Relaxed structures from a DFT study of these cases:
- butylphosphonic acid adsorbed on bare Co(0001)
- the reaction BuPO3H2 → O2P(OH)Bu* + H* (by O-H scission; BuPO3H2 = butylphosphonic acid) on bare Co(0001)
- the reaction BuPO3H2 → C4H10O3P* + H* (by C-H scission; BuPO3H2 = butylphosphonic acid) on bare Co(0001)

They can include metastable forms and reference structures, such as a clean host or a free molecule. Learned potentials proposed many of the starting structures, and made any amorphous part.

A slab (Co112, net moment 200.3 μB), relaxed in r2SCAN+rVV10 with the first 56 atoms held:
112
Lattice="13.0347 0 0 -6.5174 11.2884 0 0 0 27.5" pbc="T T F"
Co 3.724 0.537 6
Co 10.242 0.537 6
Co -0.466 1.344 6
Co 6.052 1.344 6
Co 1.862 2.15 6
Co 8.38 2.15 6
Co 4.19 2.957 6
Co 10.707 2.957 6
Co 0 3.763 6
Co 6.517 3.763 6
Co 2.328 4.569 6
Co 8.845 4.569 6
Co -1.862 5.375 6
Co 4.655 5.375 6
Co 0.465 6.182 6
Co 6.983 6.182 6
Co -3.724 6.988 6
Co 2.793 6.988 6
Co -1.397 7.794 6
Co 5.121 7.794 6
Co 0.931 8.601 6
Co 7.448 8.601 6
Co -3.259 9.407 6
Co 3.259 9.407 6
Co -0.931 10.213 6
Co 5.586 10.213 6
Co -5.121 11.02 6
Co 1.397 11.02 6
Co 5.121 0.269 8.001
Co 11.638 0.269 8.001
Co 0.931 1.075 8.001
Co 7.448 1.075 8.001
Co 3.259 1.881 8.001
Co 9.776 1.881 8.001
Co -0.931 2.688 8.001
Co 5.586 2.688 8.001
Co 1.397 3.494 8.001
Co 7.914 3.494 8.001
Co 3.724 4.3 8.001
Co 10.242 4.3 8.001
Co -0.465 5.107 8.001
Co 6.052 5.107 8.001
Co 1.862 5.913 8.001
Co 8.38 5.913 8.001
Co -2.328 6.719 8.001
Co 4.19 6.719 8.001
Co 0 7.526 8.001
Co 6.517 7.526 8.001
Co -4.19 8.332 8.001
Co 2.328 8.332 8.001
Co -1.862 9.138 8.001
Co 4.655 9.138 8.001
Co 0.466 9.945 8.001
Co 6.983 9.945 8.001
Co -3.724 10.751 8.001
Co 2.793 10.751 8.001
Co 3.722 0.536 10.063
Co 10.24 0.536 10.063
Co -0.468 1.343 10.063
Co 6.05 1.343 10.063
Co 1.86 2.149 10.064
Co 8.377 2.149 10.064
Co 4.188 2.955 10.063
Co 10.705 2.955 10.064
Co -0.002 3.761 10.063
Co 6.515 3.762 10.064
Co 2.326 4.568 10.063
Co 8.843 4.568 10.063
Co -1.864 5.374 10.064
Co 4.653 5.374 10.063
Co 0.464 6.18 10.063
Co 6.981 6.18 10.064
Co -3.726 6.987 10.064
Co 2.791 6.987 10.064
Co -1.398 7.793 10.063
Co 5.119 7.793 10.064
Co 0.929 8.599 10.064
Co 7.447 8.599 10.063
Co -3.261 9.406 10.064
Co 3.257 9.406 10.063
Co -0.933 10.212 10.063
Co 5.584 10.212 10.064
Co -5.123 11.018 10.064
Co 1.395 11.018 10.064
Co 5.119 0.268 11.988
Co 11.637 0.268 11.988
Co 0.929 1.074 11.988
Co 7.447 1.074 11.988
Co 3.257 1.88 11.988
Co 9.774 1.88 11.988
Co -0.933 2.687 11.988
Co 5.585 2.687 11.989
Co 1.395 3.493 11.988
Co 7.912 3.493 11.988
Co 3.723 4.299 11.988
Co 10.24 4.3 11.988
Co -0.467 5.105 11.988
Co 6.05 5.106 11.988
Co 1.86 5.912 11.988
Co 8.378 5.911 11.988
Co -2.33 6.719 11.988
Co 4.188 6.718 11.988
Co -0.001 7.525 11.988
Co 6.516 7.525 11.988
Co -4.191 8.331 11.988
Co 2.326 8.331 11.988
Co -1.864 9.137 11.988
Co 4.654 9.137 11.988
Co 0.464 9.944 11.988
Co 6.981 9.943 11.988
Co 2.792 10.75 11.988
Co -3.726 10.75 11.988

A slab (C4Co112H11O3P, net moment 200.5 μB), relaxed in r2SCAN+rVV10 with the first 56 atoms held:
131
Lattice="13.0347 0 0 -6.5174 11.2884 0 0 0 27.5" pbc="T T F"
Co 3.724 0.538 6
Co 10.242 0.538 6
Co -0.466 1.344 6
Co 6.052 1.344 6
Co 1.862 2.15 6
Co 8.38 2.15 6
Co 4.19 2.956 6
Co 10.707 2.956 6
Co 0 3.763 6
Co 6.517 3.763 6
Co 2.328 4.569 6
Co 8.845 4.569 6
Co -1.862 5.375 6
Co 4.655 5.375 6
Co 0.466 6.182 6
Co 6.983 6.182 6
Co -3.724 6.988 6
Co 2.793 6.988 6
Co -1.397 7.794 6
Co 5.121 7.794 6
Co 0.931 8.601 6
Co 7.448 8.601 6
Co -3.259 9.407 6
Co 3.259 9.407 6
Co -0.931 10.213 6
Co 5.586 10.213 6
Co -5.121 11.02 6
Co 1.397 11.02 6
Co 5.121 0.269 8.001
Co 11.638 0.269 8.001
Co 0.931 1.075 8.001
Co 7.448 1.075 8.001
Co 3.259 1.881 8.001
Co 9.776 1.881 8.001
Co -0.931 2.688 8.001
Co 5.586 2.688 8.001
Co 1.397 3.494 8.001
Co 7.914 3.494 8.001
Co 3.724 4.3 8.001
Co 10.242 4.3 8.001
Co -0.466 5.107 8.001
Co 6.052 5.107 8.001
Co 1.862 5.913 8.001
Co 8.38 5.913 8.001
Co -2.328 6.719 8.001
Co 4.19 6.719 8.001
Co 0 7.526 8.001
Co 6.517 7.526 8.001
Co -4.19 8.332 8.001
Co 2.328 8.332 8.001
Co -1.862 9.138 8.001
Co 4.655 9.138 8.001
Co 0.466 9.945 8.001
Co 6.983 9.945 8.001
Co -3.724 10.751 8.001
Co 2.793 10.751 8.001
Co 3.717 0.53 10.067
Co 10.238 0.536 10.064
Co -0.469 1.341 10.059
Co 6.053 1.347 10.056
Co 8.377 2.148 10.066
Co 1.859 2.152 10.062
Co 4.188 2.955 10.06
Co 10.705 2.953 10.063
Co -0.002 3.76 10.067
Co 6.516 3.762 10.066
Co 2.325 4.566 10.064
Co 8.843 4.567 10.058
Co -1.864 5.371 10.057
Co 4.651 5.374 10.063
Co 0.461 6.179 10.059
Co 6.977 6.178 10.059
Co -3.73 6.994 10.073
Co 2.789 6.987 10.063
Co -1.403 7.799 10.068
Co 5.117 7.794 10.059
Co 0.931 8.6 10.06
Co 7.453 8.6 10.074
Co -3.262 9.401 10.103
Co 3.254 9.407 10.065
Co -0.94 10.208 10.066
Co 5.582 10.212 10.059
Co -5.119 11.015 10.069
Co 1.394 11.02 10.061
Co 5.143 0.298 11.969
Co 11.634 0.276 11.988
Co 0.929 1.076 11.987
Co 7.451 1.07 11.995
Co 3.257 1.88 11.988
Co 9.774 1.88 11.99
Co -0.933 2.685 11.989
Co 5.579 2.693 11.99
Co 1.397 3.489 11.994
Co 7.911 3.489 11.989
Co 3.722 4.299 11.988
Co 10.233 4.291 11.985
Co -0.46 5.102 11.991
Co 6.047 5.106 11.989
Co 1.862 5.908 11.986
Co 8.374 5.905 11.981
Co -2.32 6.687 11.969
Co 4.182 6.718 11.986
Co 0.003 7.524 11.979
Co 6.508 7.523 11.981
Co 2.321 8.332 11.989
Co -1.815 9.129 12.043
Co 4.646 9.132 11.988
Co 0.467 9.95 11.986
Co 6.948 9.951 11.979
Co -3.737 10.796 12.036
Co 2.792 10.75 11.99
Co -4.225 8.295 12.061
O -3.229 9.406 13.612
H -1.001 10.544 14.244
H 2.443 0.479 14.564
H -1.334 5.307 14.771
H -0.94 7.792 14.819
H -3.264 7.01 15.041
P -2.955 9.977 15.003
O -1.47 10.454 15.116
O -3.923 11.166 15.326
H 0.265 5.715 15.391
C -0.804 5.796 15.597
C -1.236 7.249 15.727
C -2.742 7.37 15.935
C -3.247 8.78 16.281
H -4.328 8.774 16.445
H -1.022 5.234 16.508
H -0.705 7.731 16.555
H -3.048 6.711 16.753
H -2.778 9.162 17.193

A slab (C4Co112H11O3P, net moment 200.4 μB), relaxed in r2SCAN+rVV10 with the first 56 atoms held:
131
Lattice="13.0347 0 0 -6.5174 11.2884 0 0 0 27.5" pbc="T T F"
Co 3.724 0.538 6
Co 10.242 0.538 6
Co -0.466 1.344 6
Co 6.052 1.344 6
Co 1.862 2.15 6
Co 8.38 2.15 6
Co 4.19 2.956 6
Co 10.707 2.956 6
Co 0 3.763 6
Co 6.517 3.763 6
Co 2.328 4.569 6
Co 8.845 4.569 6
Co -1.862 5.375 6
Co 4.655 5.375 6
Co 0.466 6.182 6
Co 6.983 6.182 6
Co -3.724 6.988 6
Co 2.793 6.988 6
Co -1.397 7.794 6
Co 5.121 7.794 6
Co 0.931 8.601 6
Co 7.448 8.601 6
Co -3.259 9.407 6
Co 3.259 9.407 6
Co -0.931 10.213 6
Co 5.586 10.213 6
Co -5.121 11.02 6
Co 1.397 11.02 6
Co 5.121 0.269 8.001
Co 11.638 0.269 8.001
Co 0.931 1.075 8.001
Co 7.448 1.075 8.001
Co 3.259 1.881 8.001
Co 9.776 1.881 8.001
Co -0.931 2.688 8.001
Co 5.586 2.688 8.001
Co 1.397 3.494 8.001
Co 7.914 3.494 8.001
Co 3.724 4.3 8.001
Co 10.242 4.3 8.001
Co -0.466 5.107 8.001
Co 6.052 5.107 8.001
Co 1.862 5.913 8.001
Co 8.38 5.913 8.001
Co -2.328 6.719 8.001
Co 4.19 6.719 8.001
Co 0 7.526 8.001
Co 6.517 7.526 8.001
Co -4.19 8.332 8.001
Co 2.328 8.332 8.001
Co -1.862 9.138 8.001
Co 4.655 9.138 8.001
Co 0.466 9.945 8.001
Co 6.983 9.945 8.001
Co -3.724 10.751 8.001
Co 2.793 10.751 8.001
Co 4.65 5.368 10.047
Co 3.722 0.538 10.065
Co 10.236 0.537 10.061
Co -0.469 1.345 10.062
Co 6.049 1.343 10.062
Co 8.376 2.15 10.065
Co 1.861 2.15 10.061
Co 4.186 2.954 10.064
Co 10.704 2.954 10.063
Co -0.002 3.762 10.063
Co 6.517 3.76 10.054
Co 2.323 4.57 10.065
Co 8.84 4.567 10.059
Co -1.863 5.372 10.062
Co 0.462 6.181 10.065
Co 6.973 6.198 10.08
Co -3.723 6.987 10.056
Co 2.784 6.991 10.051
Co -1.397 7.794 10.063
Co 5.136 7.79 10.08
Co 0.927 8.601 10.069
Co 7.433 8.586 10.103
Co -3.263 9.407 10.058
Co 3.254 9.404 10.058
Co -0.933 10.213 10.062
Co 5.583 10.217 10.057
Co -5.123 11.017 10.059
Co 1.393 11.019 10.063
Co 5.12 0.27 11.99
Co 11.63 0.274 11.983
Co 0.93 1.084 11.985
Co 7.446 1.072 11.987
Co 3.256 1.883 11.992
Co 9.772 1.879 11.987
Co -0.933 2.689 11.987
Co 5.58 2.685 11.984
Co 1.395 3.496 11.99
Co 7.903 3.494 11.989
Co 3.721 4.301 11.987
Co 10.244 4.295 11.987
Co -0.464 5.107 11.989
Co 6.04 5.102 11.965
Co 1.86 5.913 11.995
Co 8.384 5.904 11.973
Co -2.321 6.715 11.983
Co 4.173 6.71 11.954
Co 0.002 7.526 11.992
Co -4.166 8.333 11.978
Co 2.331 8.325 11.998
Co -1.855 9.14 11.985
Co 4.631 9.145 11.97
Co 0.466 9.943 11.991
Co 6.977 9.971 11.981
Co -3.721 10.756 11.987
Co 2.784 10.752 11.991
Co 6.505 7.533 12.143
O 6.698 7.942 14.113
H 4.05 7.581 14.312
H 7.77 3.368 14.634
H 8.345 5.775 14.633
H 10.202 4.053 14.72
H 5.902 5.051 14.66
O 4.421 7.489 15.22
P 5.985 7.304 15.267
H 9.926 2.503 15.512
C 8.206 3.831 15.533
C 7.882 5.319 15.521
C 6.376 5.583 15.498
C 9.703 3.571 15.569
H 7.716 3.351 16.386
H 5.883 5.238 16.411
H 8.333 5.812 16.389
H 10.154 3.968 16.482
O 6.411 7.956 16.642
H 6.422 8.921 16.622

A slab (C4Co112H11O3P, net moment 200.3 μB), relaxed in r2SCAN+rVV10 with the first 56 atoms held:
131
Lattice="13.0347 0 0 -6.5174 11.2884 0 0 0 27.5" pbc="T T F"
Co 3.724 0.538 6
Co 10.242 0.538 6
Co -0.466 1.344 6
Co 6.052 1.344 6
Co 1.862 2.15 6
Co 8.38 2.15 6
Co 4.19 2.956 6
Co 10.707 2.956 6
Co 0 3.763 6
Co 6.517 3.763 6
Co 2.328 4.569 6
Co 8.845 4.569 6
Co -1.862 5.375 6
Co 4.655 5.375 6
Co 0.466 6.182 6
Co 6.983 6.182 6
Co -3.724 6.988 6
Co 2.793 6.988 6
Co -1.397 7.794 6
Co 5.121 7.794 6
Co 0.931 8.601 6
Co 7.448 8.601 6
Co -3.259 9.407 6
Co 3.259 9.407 6
Co -0.931 10.213 6
Co 5.586 10.213 6
Co -5.121 11.02 6
Co 1.397 11.02 6
Co 5.121 0.269 8.001
Co 11.638 0.269 8.001
Co 0.931 1.075 8.001
Co 7.448 1.075 8.001
Co 3.259 1.881 8.001
Co 9.776 1.881 8.001
Co -0.931 2.688 8.001
Co 5.586 2.688 8.001
Co 1.397 3.494 8.001
Co 7.914 3.494 8.001
Co 3.724 4.3 8.001
Co 10.242 4.3 8.001
Co -0.466 5.107 8.001
Co 6.052 5.107 8.001
Co 1.862 5.913 8.001
Co 8.38 5.913 8.001
Co -2.328 6.719 8.001
Co 4.19 6.719 8.001
Co 0 7.526 8.001
Co 6.517 7.526 8.001
Co -4.19 8.332 8.001
Co 2.328 8.332 8.001
Co -1.862 9.138 8.001
Co 4.655 9.138 8.001
Co 0.466 9.945 8.001
Co 6.983 9.945 8.001
Co -3.724 10.751 8.001
Co 2.793 10.751 8.001
Co 5.58 10.212 10.049
Co 3.724 0.538 10.058
Co 10.235 0.537 10.06
Co -0.469 1.344 10.06
Co 6.05 1.343 10.064
Co 1.86 2.149 10.064
Co 8.376 2.149 10.065
Co 4.187 2.954 10.065
Co 10.703 2.954 10.065
Co -0.003 3.761 10.062
Co 6.516 3.758 10.056
Co 2.323 4.568 10.063
Co 8.842 4.567 10.053
Co -1.865 5.368 10.053
Co 4.647 5.37 10.055
Co 0.462 6.18 10.064
Co 6.971 6.191 10.076
Co -3.729 7.001 10.076
Co 2.787 6.988 10.058
Co -1.393 7.794 10.053
Co 5.131 7.79 10.078
Co 0.928 8.6 10.066
Co 7.452 8.584 10.113
Co -3.271 9.395 10.075
Co 3.252 9.404 10.058
Co -0.934 10.215 10.056
Co -5.123 11.021 10.053
Co 1.392 11.019 10.062
Co 5.121 0.268 11.987
Co 11.625 0.276 11.976
Co 0.925 1.086 11.985
Co 7.446 1.075 11.99
Co 3.26 1.886 11.99
Co 9.771 1.882 11.991
Co -0.938 2.689 11.987
Co 5.585 2.683 11.991
Co 1.393 3.499 11.987
Co 7.909 3.491 11.991
Co 3.722 4.299 11.99
Co 10.241 4.299 11.99
Co -0.465 5.101 11.989
Co 6.043 5.086 11.967
Co 1.856 5.91 11.989
Co 8.383 5.888 11.961
Co -2.309 6.702 11.959
Co 4.169 6.709 11.973
Co -0.001 7.523 11.991
Co 2.323 8.329 11.989
Co -1.843 9.14 11.969
Co 4.637 9.148 11.97
Co 0.467 9.945 11.989
Co 6.968 9.969 11.96
Co -3.72 10.763 11.968
Co 2.784 10.753 11.987
Co 6.494 7.517 12.081
Co -4.17 8.332 12.086
O -4.126 8.267 14.319
H 6.598 10.147 14.316
O 6.485 7.529 14.434
H 0.634 1.251 14.472
H -3.418 7.685 14.636
H 6.348 6.608 14.705
H 3.011 2.021 14.793
H -4.057 10.856 14.763
P 7.626 8.265 15.318
C 7.087 9.964 15.289
C 1.149 1.125 15.441
H 1.853 3.178 15.45
C -4.838 10.988 15.523
C 2.248 2.167 15.566
H 6.295 10.042 16.041
H 0.38 1.283 16.204
H 2.745 2.106 16.538
H -4.363 10.815 16.495
O 7.916 7.605 16.588

A slab (C4Co112H11O3P, net moment 200.3 μB), relaxed in r2SCAN+rVV10 with the first 56 atoms held:
131
Lattice="13.0347 0 0 -6.5174 11.2884 0 0 0 27.5" pbc="T T F"
Co 3.724 0.538 6
Co 10.242 0.538 6
Co -0.466 1.344 6
Co 6.052 1.344 6
Co 1.862 2.15 6
Co 8.38 2.15 6
Co 4.19 2.956 6
Co 10.707 2.956 6
Co 0 3.763 6
Co 6.517 3.763 6
Co 2.328 4.569 6
Co 8.845 4.569 6
Co -1.862 5.375 6
Co 4.655 5.375 6
Co 0.466 6.182 6
Co 6.983 6.182 6
Co -3.724 6.988 6
Co 2.793 6.988 6
Co -1.397 7.794 6
Co 5.121 7.794 6
Co 0.931 8.601 6
Co 7.448 8.601 6
Co -3.259 9.407 6
Co 3.259 9.407 6
Co -0.931 10.213 6
Co 5.586 10.213 6
Co -5.121 11.02 6
Co 1.397 11.02 6
Co 5.121 0.269 8.001
Co 11.638 0.269 8.001
Co 0.931 1.075 8.001
Co 7.448 1.075 8.001
Co 3.259 1.881 8.001
Co 9.776 1.881 8.001
Co -0.931 2.688 8.001
Co 5.586 2.688 8.001
Co 1.397 3.494 8.001
Co 7.914 3.494 8.001
Co 3.724 4.3 8.001
Co 10.242 4.3 8.001
Co -0.466 5.107 8.001
Co 6.052 5.107 8.001
Co 1.862 5.913 8.001
Co 8.38 5.913 8.001
Co -2.328 6.719 8.001
Co 4.19 6.719 8.001
Co 0 7.526 8.001
Co 6.517 7.526 8.001
Co -4.19 8.332 8.001
Co 2.328 8.332 8.001
Co -1.862 9.138 8.001
Co 4.655 9.138 8.001
Co 0.466 9.945 8.001
Co 6.983 9.945 8.001
Co -3.724 10.751 8.001
Co 2.793 10.751 8.001
Co 2.326 4.566 10.049
Co 8.839 4.569 10.049
Co 3.721 0.535 10.064
Co 10.236 0.531 10.056
Co 6.047 1.342 10.063
Co -0.473 1.356 10.076
Co 1.86 2.148 10.052
Co 8.375 2.149 10.055
Co 10.715 2.948 10.077
Co 4.187 2.954 10.065
Co -0.02 3.765 10.116
Co 6.511 3.761 10.062
Co -1.852 5.376 10.076
Co 4.651 5.375 10.063
Co 0.452 6.169 10.075
Co 6.978 6.181 10.064
Co -3.731 6.986 10.059
Co 2.792 6.991 10.054
Co -1.401 7.799 10.056
Co 5.118 7.793 10.062
Co 0.931 8.601 10.055
Co 7.446 8.599 10.064
Co -3.263 9.405 10.064
Co 3.257 9.405 10.066
Co -0.933 10.213 10.063
Co 5.585 10.211 10.056
Co -5.124 11.015 10.058
Co 1.393 11.018 10.063
Co 11.634 0.248 11.973
Co 5.118 0.268 11.991
Co 0.943 1.062 11.969
Co 7.441 1.072 11.987
Co 3.261 1.876 11.988
Co 9.757 1.868 11.971
Co 5.583 2.687 11.991
Co 1.422 3.486 11.967
Co 7.904 3.489 11.978
Co 3.726 4.301 11.989
Co 10.218 4.301 11.955
Co 6.045 5.105 11.988
Co 1.883 5.92 11.959
Co 8.368 5.912 11.986
Co -2.339 6.734 11.971
Co 4.192 6.72 11.99
Co 0.006 7.547 11.969
Co 6.512 7.528 11.986
Co -4.197 8.335 11.988
Co 2.326 8.329 11.992
Co -1.864 9.142 11.987
Co 4.652 9.134 11.989
Co 0.464 9.949 11.989
Co 6.98 9.946 11.989
Co -3.724 10.748 11.991
Co 2.789 10.746 11.988
Co -0.938 2.664 12.083
Co -0.458 5.13 12.086
H 9.893 4.102 14.32
O -0.354 5.132 14.32
O -0.938 2.667 14.426
H 8.107 5.798 14.513
H 0.519 5.427 14.619
H -0.23 2.07 14.713
H -2.552 6.504 14.789
H -4.406 8.229 14.895
P -0.996 4.02 15.317
C 10.301 4.417 15.295
C -3.052 5.889 15.549
C 8.483 6.151 15.488
H 7.061 7.787 15.569
C 8.136 7.62 15.661
H 9.834 3.766 16.042
H 7.969 5.544 16.241
H -2.652 6.201 16.519
O -0.275 3.928 16.584
H -4.579 7.991 16.637

A slab (C4Co112H11O3P, net moment 200.5 μB), relaxed in r2SCAN+rVV10 with the first 56 atoms held:
131
Lattice="13.0347 0 0 -6.5174 11.2884 0 0 0 27.5" pbc="T T F"
Co 3.724 0.538 6
Co 10.242 0.538 6
Co -0.466 1.344 6
Co 6.052 1.344 6
Co 1.862 2.15 6
Co 8.38 2.15 6
Co 4.19 2.956 6
Co 10.707 2.956 6
Co 0 3.763 6
Co 6.517 3.763 6
Co 2.328 4.569 6
Co 8.845 4.569 6
Co -1.862 5.375 6
Co 4.655 5.375 6
Co 0.466 6.182 6
Co 6.983 6.182 6
Co -3.724 6.988 6
Co 2.793 6.988 6
Co -1.397 7.794 6
Co 5.121 7.794 6
Co 0.931 8.601 6
Co 7.448 8.601 6
Co -3.259 9.407 6
Co 3.259 9.407 6
Co -0.931 10.213 6
Co 5.586 10.213 6
Co -5.121 11.02 6
Co 1.397 11.02 6
Co 5.121 0.269 8.001
Co 11.638 0.269 8.001
Co 0.931 1.075 8.001
Co 7.448 1.075 8.001
Co 3.259 1.881 8.001
Co 9.776 1.881 8.001
Co -0.931 2.688 8.001
Co 5.586 2.688 8.001
Co 1.397 3.494 8.001
Co 7.914 3.494 8.001
Co 3.724 4.3 8.001
Co 10.242 4.3 8.001
Co -0.466 5.107 8.001
Co 6.052 5.107 8.001
Co 1.862 5.913 8.001
Co 8.38 5.913 8.001
Co -2.328 6.719 8.001
Co 4.19 6.719 8.001
Co 0 7.526 8.001
Co 6.517 7.526 8.001
Co -4.19 8.332 8.001
Co 2.328 8.332 8.001
Co -1.862 9.138 8.001
Co 4.655 9.138 8.001
Co 0.466 9.945 8.001
Co 6.983 9.945 8.001
Co -3.724 10.751 8.001
Co 2.793 10.751 8.001
Co 3.723 0.537 10.058
Co 10.237 0.535 10.058
Co -0.47 1.346 10.058
Co 6.049 1.344 10.065
Co 1.861 2.149 10.059
Co 8.376 2.149 10.065
Co 4.189 2.957 10.066
Co 10.704 2.953 10.066
Co -0.001 3.761 10.063
Co 6.515 3.762 10.063
Co 2.326 4.569 10.064
Co 8.844 4.563 10.057
Co -1.865 5.372 10.059
Co 4.651 5.372 10.064
Co 0.464 6.18 10.064
Co 6.98 6.184 10.065
Co -3.73 6.993 10.07
Co 2.79 6.988 10.062
Co -1.395 7.791 10.059
Co 5.123 7.793 10.065
Co 0.928 8.6 10.066
Co 7.449 8.601 10.102
Co -3.268 9.4 10.073
Co 3.25 9.407 10.056
Co -0.934 10.213 10.059
Co 5.591 10.209 10.066
Co -5.127 11.011 10.07
Co 1.392 11.019 10.065
Co 5.126 0.267 11.989
Co 11.63 0.271 11.979
Co 0.93 1.08 11.979
Co 7.445 1.076 11.991
Co 3.255 1.889 11.99
Co 9.771 1.882 11.989
Co -0.932 2.687 11.989
Co 5.583 2.687 11.992
Co 1.398 3.497 11.988
Co 7.906 3.49 11.995
Co 3.726 4.305 11.992
Co 10.247 4.298 11.992
Co -0.464 5.102 11.987
Co 6.052 5.102 11.993
Co 1.859 5.913 11.99
Co 8.39 5.875 11.971
Co -2.326 6.712 11.981
Co 4.182 6.721 11.992
Co 0 7.524 11.989
Co 6.48 7.482 12.031
Co 2.323 8.326 11.996
Co -1.858 9.138 11.981
Co 4.614 9.145 11.966
Co 0.465 9.945 11.989
Co 6.957 9.988 12.046
Co -3.705 10.775 11.975
Co 2.788 10.758 11.99
Co -4.142 8.316 12.058
O 7.435 8.593 13.576
H 4.962 8.129 14.377
H 7.414 6.14 14.592
H -5.227 10.934 14.745
P 7.027 8.22 15.002
H 1.881 2.038 15.168
O 5.48 8.359 15.186
O 7.505 6.768 15.342
C -5.512 10.777 15.793
H 6.451 10.993 15.855
C 1.564 1.904 16.207
H -4.185 9.083 16.155
C -5.256 9.312 16.174
H 0.507 2.175 16.264
H 2.855 0.223 16.598
C 1.789 0.467 16.658
H 2.126 2.609 16.821
H 7.406 9.071 17.173
H 1.499 0.347 17.708

A slab (C4Co112H11O3P, net moment 200.5 μB), relaxed in r2SCAN+rVV10 with the first 56 atoms held:
131
Lattice="13.0347 0 0 -6.5174 11.2884 0 0 0 27.5" pbc="T T F"
Co 3.724 0.538 6
Co 10.242 0.538 6
Co -0.466 1.344 6
Co 6.052 1.344 6
Co 1.862 2.15 6
Co 8.38 2.15 6
Co 4.19 2.956 6
Co 10.707 2.956 6
Co 0 3.763 6
Co 6.517 3.763 6
Co 2.328 4.569 6
Co 8.845 4.569 6
Co -1.862 5.375 6
Co 4.655 5.375 6
Co 0.466 6.182 6
Co 6.983 6.182 6
Co -3.724 6.988 6
Co 2.793 6.988 6
Co -1.397 7.794 6
Co 5.121 7.794 6
Co 0.931 8.601 6
Co 7.448 8.601 6
Co -3.259 9.407 6
Co 3.259 9.407 6
Co -0.931 10.213 6
Co 5.586 10.213 6
Co -5.121 11.02 6
Co 1.397 11.02 6
Co 5.121 0.269 8.001
Co 11.638 0.269 8.001
Co 0.931 1.075 8.001
Co 7.448 1.075 8.001
Co 3.259 1.881 8.001
Co 9.776 1.881 8.001
Co -0.931 2.688 8.001
Co 5.586 2.688 8.001
Co 1.397 3.494 8.001
Co 7.914 3.494 8.001
Co 3.724 4.3 8.001
Co 10.242 4.3 8.001
Co -0.466 5.107 8.001
Co 6.052 5.107 8.001
Co 1.862 5.913 8.001
Co 8.38 5.913 8.001
Co -2.328 6.719 8.001
Co 4.19 6.719 8.001
Co 0 7.526 8.001
Co 6.517 7.526 8.001
Co -4.19 8.332 8.001
Co 2.328 8.332 8.001
Co -1.862 9.138 8.001
Co 4.655 9.138 8.001
Co 0.466 9.945 8.001
Co 6.983 9.945 8.001
Co -3.724 10.751 8.001
Co 2.793 10.751 8.001
Co 3.716 0.533 10.071
Co 10.236 0.537 10.058
Co -0.462 1.34 10.072
Co 6.048 1.343 10.06
Co 1.857 2.142 10.071
Co 8.375 2.148 10.064
Co 4.188 2.956 10.059
Co 10.702 2.954 10.059
Co -0.004 3.765 10.059
Co 6.514 3.762 10.064
Co 2.326 4.568 10.059
Co 8.841 4.567 10.065
Co -1.866 5.373 10.066
Co 4.654 5.374 10.065
Co 0.463 6.181 10.064
Co 6.981 6.179 10.061
Co -3.726 6.981 10.057
Co 2.791 6.988 10.063
Co -1.4 7.791 10.06
Co 5.116 7.79 10.06
Co 0.927 8.599 10.064
Co 7.446 8.605 10.065
Co -3.265 9.411 10.068
Co 3.255 9.407 10.059
Co -0.932 10.21 10.063
Co 5.588 10.213 10.069
Co -5.125 11.022 10.101
Co 1.391 11.019 10.066
Co 5.121 0.266 11.988
Co 11.603 0.274 11.976
Co 0.913 1.125 12.05
Co 7.444 1.074 11.99
Co 3.28 1.905 11.979
Co 9.769 1.889 11.988
Co -0.938 2.694 11.979
Co 5.592 2.683 11.99
Co 1.395 3.501 11.981
Co 7.91 3.493 11.99
Co 3.72 4.308 11.988
Co 10.236 4.301 11.989
Co -0.468 5.107 11.989
Co 6.05 5.104 11.99
Co 1.862 5.917 11.986
Co 8.371 5.907 11.995
Co -2.323 6.718 11.99
Co 4.19 6.721 11.99
Co -0.003 7.524 11.988
Co 6.517 7.518 11.987
Co -4.179 8.293 11.974
Co 2.321 8.332 11.987
Co -1.865 9.135 11.989
Co 4.646 9.132 11.981
Co 0.46 9.943 11.994
Co 6.946 9.903 12.036
Co -3.677 10.736 12.04
Co 2.782 10.743 11.988
O -5.134 11.007 13.581
H 7.662 8.55 14.265
H 12.113 0.586 14.629
H -2.78 10.662 14.774
H 9.785 1.464 14.987
P -4.916 10.532 15.016
O 7.801 9.007 15.136
H 5.266 10.373 15.477
O -3.445 10.811 15.477
C 12.132 0.113 15.62
H 2.863 11.216 15.746
C 9.775 0.928 15.941
C 0.542 0.111 16.14
H 0.931 1.13 16.226
C 11.175 0.862 16.537
H 9.08 1.442 16.605
H 11.555 1.875 16.705
H -5.896 10.927 17.124
H 11.148 0.372 17.517
